Relaxed structures from a DFT study of these cases:
- the reaction Hf* + NH3(g) → Hf(NH3)* at a top Hf atom (originally bonded to already come out onto the surface, 6.3 Å from its site, and has 6 F) on fluorinated monoclinic HfO2(-111), with 18.3 F per nm²
- the reaction Hf(NH3)* + 4 F* → Hf vacancy + HfF4(NH3)(g) at a top Hf atom (originally bonded to already come out onto the surface, 6.3 Å from its site, and has 6 F) on fluorinated monoclinic HfO2(-111), with 18.3 F per nm²
- the reaction Hf* + 4 F* → Hf vacancy + HfF4(g) at a top Hf atom (originally bonded to already come out onto the surface, 6.3 Å from its site, and has 6 F) on fluorinated monoclinic HfO2(-111), with 18.3 F per nm²
- the reaction Hf* + 4 F* + NH3(g) → Hf vacancy + HfF4(NH3)(g) at a top Hf atom (originally bonded to already come out onto the surface, 6.3 Å from its site, and has 6 F) on fluorinated monoclinic HfO2(-111), with 18.3 F per nm²
- a top Hf atom (originally bonded to already come out onto the surface, 6.3 Å from its site, and has 6 F) carrying 1 NH3 on fluorinated monoclinic HfO2(-111), with 18.3 F per nm²

They can include metastable forms and reference structures, such as a clean host or a free molecule. Learned potentials proposed many of the starting structures, and made any amorphous part.

A slab (48 F, 3 H, 36 Hf, 1 N and 48 O atoms), relaxed in r2SCAN+rVV10 with the first 48 atoms held:
136
Lattice="11.8704 0 0 -4.9449 11.0328 0 0 0 30" pbc="T T F"
F 9.338 1.95 6.002
F 3.736 5.632 6
F -1.868 9.308 6
F 6.496 1.331 6.55
F 0.893 5.012 6.549
F 7.156 8.689 6.55
F 2.478 2.904 6.79
F 8.741 6.584 6.793
F 3.136 10.257 6.793
F -0.059 2.375 6.91
F 6.208 6.051 6.912
F 0.603 9.726 6.913
F 7.902 3.656 7.112
F 2.297 7.333 7.113
F -3.308 11.009 7.113
F 10.588 0.273 7.436
F 4.982 3.952 7.436
F -0.624 7.63 7.437
O 4.238 0.622 7.831
Hf 9.644 2.478 7.787
O -1.368 4.301 7.831
Hf 4.039 6.155 7.787
O 4.898 7.978 7.832
Hf -1.566 9.832 7.787
Hf 6.326 0.195 8.047
Hf 0.721 3.875 8.045
Hf 6.986 7.552 8.046
Hf 3.796 2.488 8.232
Hf -1.809 6.166 8.234
Hf 4.457 9.844 8.233
F 8.348 0.873 8.5
F 2.743 4.551 8.499
F -2.862 8.229 8.502
Hf 0.484 0.349 8.714
Hf 6.749 4.027 8.713
Hf 1.143 7.705 8.713
F 1.806 2.053 8.871
O 5.873 2.157 8.941
F 8.072 5.729 8.873
O 0.267 5.835 8.941
F 2.467 9.407 8.875
O 6.533 9.512 8.942
O -0.677 2.062 9.205
O 5.588 5.74 9.205
O -0.017 9.419 9.206
O 8.494 3.226 9.455
O 2.889 6.904 9.455
O -2.716 10.583 9.456
O 3.78 2.901 10.198
O -1.787 6.591 10.157
O 4.48 10.299 10.164
O 6.584 0.204 10.481
O 0.998 3.802 10.51
O 7.283 7.559 10.463
O 0.234 0.275 10.803
O 6.486 3.939 10.812
O 0.86 7.634 10.806
Hf 5.467 2.005 11.114
Hf -0.064 5.632 11.092
Hf 6.139 9.31 11.06
O 4.885 7.762 11.176
O 4.185 0.427 11.295
Hf -0.276 2.297 11.264
O -1.38 4.077 11.291
Hf 5.971 5.982 11.294
Hf 0.379 9.67 11.293
Hf 8.546 3.495 11.517
Hf 2.923 7.135 11.513
Hf -2.676 10.87 11.503
O 9.651 1.682 11.602
O 4.06 5.35 11.563
O -1.588 9.064 11.6
Hf 8.34 0.111 11.711
Hf -2.846 7.452 11.675
Hf 2.773 3.805 11.847
O 8.017 5.543 12.008
O 2.42 9.229 11.98
O 1.74 1.817 12.189
O 1.681 5.595 12.152
O 7.231 1.904 12.294
O -3.99 9.277 12.294
O -1.197 6.509 12.596
O 5.112 10.162 12.628
O 4.503 2.857 12.706
O 0.502 10.061 13.331
F -0.267 2.597 13.356
O 5.95 6.244 13.371
O 3.49 7.578 13.505
O 8.73 3.664 13.614
O -3.23 7.335 13.831
O -2.352 10.89 13.753
O 8.069 0.013 13.894
F 0.748 7.6 13.918
O 2.411 3.675 13.981
Hf 7.686 5.389 14.118
Hf 2.199 9.074 14.098
F 0.081 5.11 14.225
O 0.176 0.08 14.261
Hf 1.365 1.768 14.327
Hf -3.527 9.308 14.361
Hf 7.725 2.104 14.453
Hf -1.136 6.854 14.547
O 6.477 3.78 14.592
F 6.226 8.71 14.607
Hf 5.172 10.667 14.558
F 5.706 1.309 14.683
F 9.787 1.591 14.839
Hf 4.529 3.36 14.763
Hf 4.777 6.988 14.994
O -1.535 8.814 14.951
Hf -0.614 10.67 14.959
F 3.35 1.626 15.098
O 3.906 5.223 15.184
F -2.476 5.561 15.41
F 3.912 9.207 15.392
Hf 1.76 5.171 15.451
F 0.778 3.159 15.704
F 6.73 6.267 15.717
F 2.452 7.151 15.678
F 1.146 9.743 15.736
F 0.082 6.415 16.166
F 7.735 1.896 16.345
F 1.372 0.846 16.37
F -3.848 9.258 16.386
F 4.715 2.995 16.629
F 5.758 10.663 16.574
F -1.062 10.753 16.814
F 4.896 7.476 16.887
F 2.053 4.728 17.242
Hf -4.398 10.752 17.834
H 5.792 8.444 18.025
N 6.315 9.004 18.717
F -0.333 1.008 18.885
F -3.015 10.24 19.006
H 6.937 8.366 19.207
H 5.634 9.325 19.399

A slab (48 F, 3 H, 36 Hf, 1 N and 48 O atoms), relaxed in r2SCAN+rVV10 with the first 48 atoms held:
136
Lattice="11.8704 0 0 -4.9449 11.0328 0 0 0 30" pbc="T T F"
F 9.338 1.95 6.002
F 3.736 5.632 6
F -1.868 9.308 6
F 6.496 1.331 6.55
F 0.893 5.012 6.549
F 7.156 8.689 6.55
F 2.478 2.904 6.79
F 8.741 6.584 6.793
F 3.136 10.257 6.793
F -0.059 2.375 6.91
F 6.208 6.051 6.912
F 0.603 9.726 6.913
F 7.902 3.656 7.112
F 2.297 7.333 7.113
F -3.308 11.009 7.113
F 10.588 0.273 7.436
F 4.982 3.952 7.436
F -0.624 7.63 7.437
O 4.238 0.622 7.831
Hf 9.644 2.478 7.787
O -1.368 4.301 7.831
Hf 4.039 6.155 7.787
O 4.898 7.978 7.832
Hf -1.566 9.832 7.787
Hf 6.326 0.195 8.047
Hf 0.721 3.875 8.045
Hf 6.986 7.552 8.046
Hf 3.796 2.488 8.232
Hf -1.809 6.166 8.234
Hf 4.457 9.844 8.233
F 8.348 0.873 8.5
F 2.743 4.551 8.499
F -2.862 8.229 8.502
Hf 0.484 0.349 8.714
Hf 6.749 4.027 8.713
Hf 1.143 7.705 8.713
F 1.806 2.053 8.871
O 5.873 2.157 8.941
F 8.072 5.729 8.873
O 0.267 5.835 8.941
F 2.467 9.407 8.875
O 6.533 9.512 8.942
O -0.677 2.062 9.205
O 5.588 5.74 9.205
O -0.017 9.419 9.206
O 8.494 3.226 9.455
O 2.889 6.904 9.455
O -2.716 10.583 9.456
O 3.798 2.928 10.175
O -1.811 6.58 10.169
O 4.483 10.28 10.171
O 6.6 0.216 10.471
O 0.978 3.808 10.47
O 7.281 7.554 10.511
O 0.221 0.259 10.813
O 6.483 3.935 10.81
O 0.855 7.642 10.803
Hf 5.479 1.972 11.064
Hf -0.087 5.645 11.079
Hf 6.158 9.324 11.124
O 4.181 0.427 11.219
Hf -0.288 2.293 11.249
O 4.887 7.756 11.239
O -1.381 4.076 11.307
Hf 5.976 5.989 11.319
Hf 0.362 9.691 11.3
Hf 8.545 3.51 11.493
Hf 2.902 7.143 11.497
Hf -2.68 10.832 11.527
O 9.634 1.697 11.576
O 4.077 5.351 11.62
O -1.579 9.047 11.577
Hf 8.388 0.089 11.717
Hf -2.852 7.47 11.745
Hf 2.74 3.814 11.771
O 7.999 5.529 12.037
O 2.392 9.252 11.966
O 1.722 1.84 12.102
O 1.675 5.589 12.103
O 7.237 1.899 12.297
O -3.977 9.271 12.367
O 4.454 2.791 12.643
O -1.171 6.501 12.613
O 5.109 10.197 12.657
F -0.29 2.443 13.36
O 0.45 10.124 13.362
O 6.009 6.29 13.511
O 3.35 7.554 13.489
O 8.776 3.644 13.609
O -2.287 10.992 13.642
O 8.051 0.03 13.935
O 2.415 3.638 13.897
O -3.188 7.285 13.871
F 0.775 7.563 13.961
Hf 2.134 9.139 14.06
Hf 1.454 1.655 14.196
F 0.125 5.011 14.217
Hf 7.755 5.363 14.154
Hf 7.711 2.106 14.333
O 6.429 3.737 14.272
O 0.204 0.073 14.468
Hf 4.51 3.293 14.574
Hf -1.09 6.807 14.571
F 6.141 8.707 14.561
Hf -3.53 9.287 14.633
F 5.721 1.356 14.743
Hf 5.179 10.669 14.725
Hf 4.66 7.007 14.884
F 9.647 1.607 15.007
O -1.446 8.747 14.973
O 3.947 5.136 15.087
Hf -0.689 10.629 15.124
F 3.329 1.723 15.288
Hf 1.793 5.035 15.448
F -2.393 5.461 15.408
F 3.831 9.105 15.355
F 0.948 2.931 15.727
F 1.112 9.594 15.74
F 2.517 6.95 15.764
F -2.679 10.639 16.008
F 6.937 5.41 16.107
F 0.147 6.255 16.184
F 7.948 8.35 16.248
F 7.708 2.662 16.377
F 5.109 3.244 16.603
F 5.465 10.578 16.608
F 5.105 7.279 16.753
F 4.636 0.197 16.897
F 2.274 4.54 17.219
Hf 6.748 3.934 17.71
H 5.11 6.153 18.065
H 4.196 4.833 18.393
F 8.169 4.892 18.496
N 5.12 5.242 18.546
F 6.49 2.679 19.082
H 5.215 5.414 19.543

A slab (48 F, 3 H, 36 Hf, 1 N and 48 O atoms), relaxed in r2SCAN+rVV10 with the first 48 atoms held:
136
Lattice="11.8704 0 0 -4.9449 11.0328 0 0 0 30" pbc="T T F"
F 9.338 1.95 6.002
F 3.736 5.632 6
F -1.868 9.308 6
F 6.496 1.331 6.55
F 0.893 5.012 6.549
F 7.156 8.689 6.55
F 2.478 2.904 6.79
F 8.741 6.584 6.793
F 3.136 10.257 6.793
F -0.059 2.375 6.91
F 6.208 6.051 6.912
F 0.603 9.726 6.913
F 7.902 3.656 7.112
F 2.297 7.333 7.113
F -3.308 11.009 7.113
F 10.588 0.273 7.436
F 4.982 3.952 7.436
F -0.624 7.63 7.437
O 4.238 0.622 7.831
Hf 9.644 2.478 7.787
O -1.368 4.301 7.831
Hf 4.039 6.155 7.787
O 4.898 7.978 7.832
Hf -1.566 9.832 7.787
Hf 6.326 0.195 8.047
Hf 0.721 3.875 8.045
Hf 6.986 7.552 8.046
Hf 3.796 2.488 8.232
Hf -1.809 6.166 8.234
Hf 4.457 9.844 8.233
F 8.348 0.873 8.5
F 2.743 4.551 8.499
F -2.862 8.229 8.502
Hf 0.484 0.349 8.714
Hf 6.749 4.027 8.713
Hf 1.143 7.705 8.713
F 1.806 2.053 8.871
O 5.873 2.157 8.941
F 8.072 5.729 8.873
O 0.267 5.835 8.941
F 2.467 9.407 8.875
O 6.533 9.512 8.942
O -0.677 2.062 9.205
O 5.588 5.74 9.205
O -0.017 9.419 9.206
O 8.494 3.226 9.455
O 2.889 6.904 9.455
O -2.716 10.583 9.456
O 3.787 2.895 10.177
O -1.814 6.576 10.174
O 4.481 10.278 10.176
O 6.599 0.195 10.467
O 0.966 3.81 10.467
O 7.286 7.562 10.509
O 0.226 0.261 10.81
O 6.486 3.932 10.807
O 0.854 7.637 10.808
Hf 5.5 1.966 11.047
Hf -0.099 5.641 11.083
Hf 6.159 9.319 11.101
Hf -0.297 2.291 11.249
O 4.889 7.765 11.237
O 4.2 0.431 11.278
O -1.388 4.07 11.336
Hf 5.965 5.983 11.298
Hf 0.367 9.669 11.317
Hf 8.529 3.493 11.529
O 4.038 5.348 11.512
Hf 2.913 7.131 11.509
Hf -2.669 10.837 11.514
O 9.629 1.687 11.577
O -1.584 9.043 11.568
Hf 8.358 0.1 11.725
Hf 2.722 3.832 11.757
Hf -2.858 7.46 11.75
O 7.997 5.536 12.042
O 2.415 9.221 11.986
O 1.739 1.836 12.107
O 1.655 5.588 12.116
O 7.209 1.888 12.299
O -3.968 9.287 12.368
O 4.518 2.917 12.617
O -1.181 6.501 12.631
O 5.133 10.217 12.648
F -0.271 2.448 13.355
O 5.878 6.115 13.392
O 0.447 10.025 13.372
O 3.425 7.476 13.531
O 8.682 3.629 13.634
O -2.275 10.978 13.649
O 2.427 3.653 13.885
O -3.236 7.302 13.886
O 3.104 11.02 13.906
F 0.795 7.491 14.004
Hf 2.159 9.058 14.075
Hf 1.457 1.658 14.199
Hf 7.667 5.365 14.153
F 0.095 4.98 14.271
O 0.209 0.055 14.444
Hf 7.708 2.043 14.471
Hf 4.525 3.255 14.519
F 6.135 8.634 14.454
F 5.6 1.32 14.578
Hf -1.117 6.768 14.592
Hf -3.512 9.316 14.568
Hf 5.172 10.609 14.633
O 6.448 3.705 14.695
F 9.744 1.538 14.932
Hf 4.729 6.89 14.999
O -1.483 8.712 15.005
Hf -0.665 10.589 15.128
F 3.331 1.783 15.337
O 3.975 5.028 15.286
F 9.394 5.484 15.434
F 3.83 9.131 15.352
Hf 1.783 5.029 15.493
F 0.936 2.901 15.712
F 6.644 6.143 15.731
F 1.107 9.537 15.741
F 2.591 6.926 15.807
F -2.647 10.652 15.982
F 0.144 6.291 16.197
F 7.728 8.623 16.333
F 7.586 1.782 16.351
F 5.667 10.295 16.568
F 5.095 7.651 16.832
F 4.684 0.232 16.86
F 2.057 4.533 17.275
Hf 6.39 8.898 18.135
F -4.265 10.357 18.401
F 7.156 7.177 18.521
F 4.67 9.277 18.896
N 6.767 8.923 20.435
H 7.76 8.871 20.633
H 6.408 9.78 20.842
H 6.313 8.141 20.892

A molecule (4 F, 3 H, 1 Hf and 1 N atoms), relaxed in r2SCAN+rVV10:
9
pbc="F F F"
Hf -0.832 -0.67 0.248
F 0.423 -1.94 -0.431
F -2.277 -1.834 0.673
F -0.476 0.06 1.976
F -1.693 0.472 -1.018
N 1.004 0.809 -0.299
H 0.732 1.49 -1
H 1.796 0.293 -0.666
H 1.323 1.321 0.516
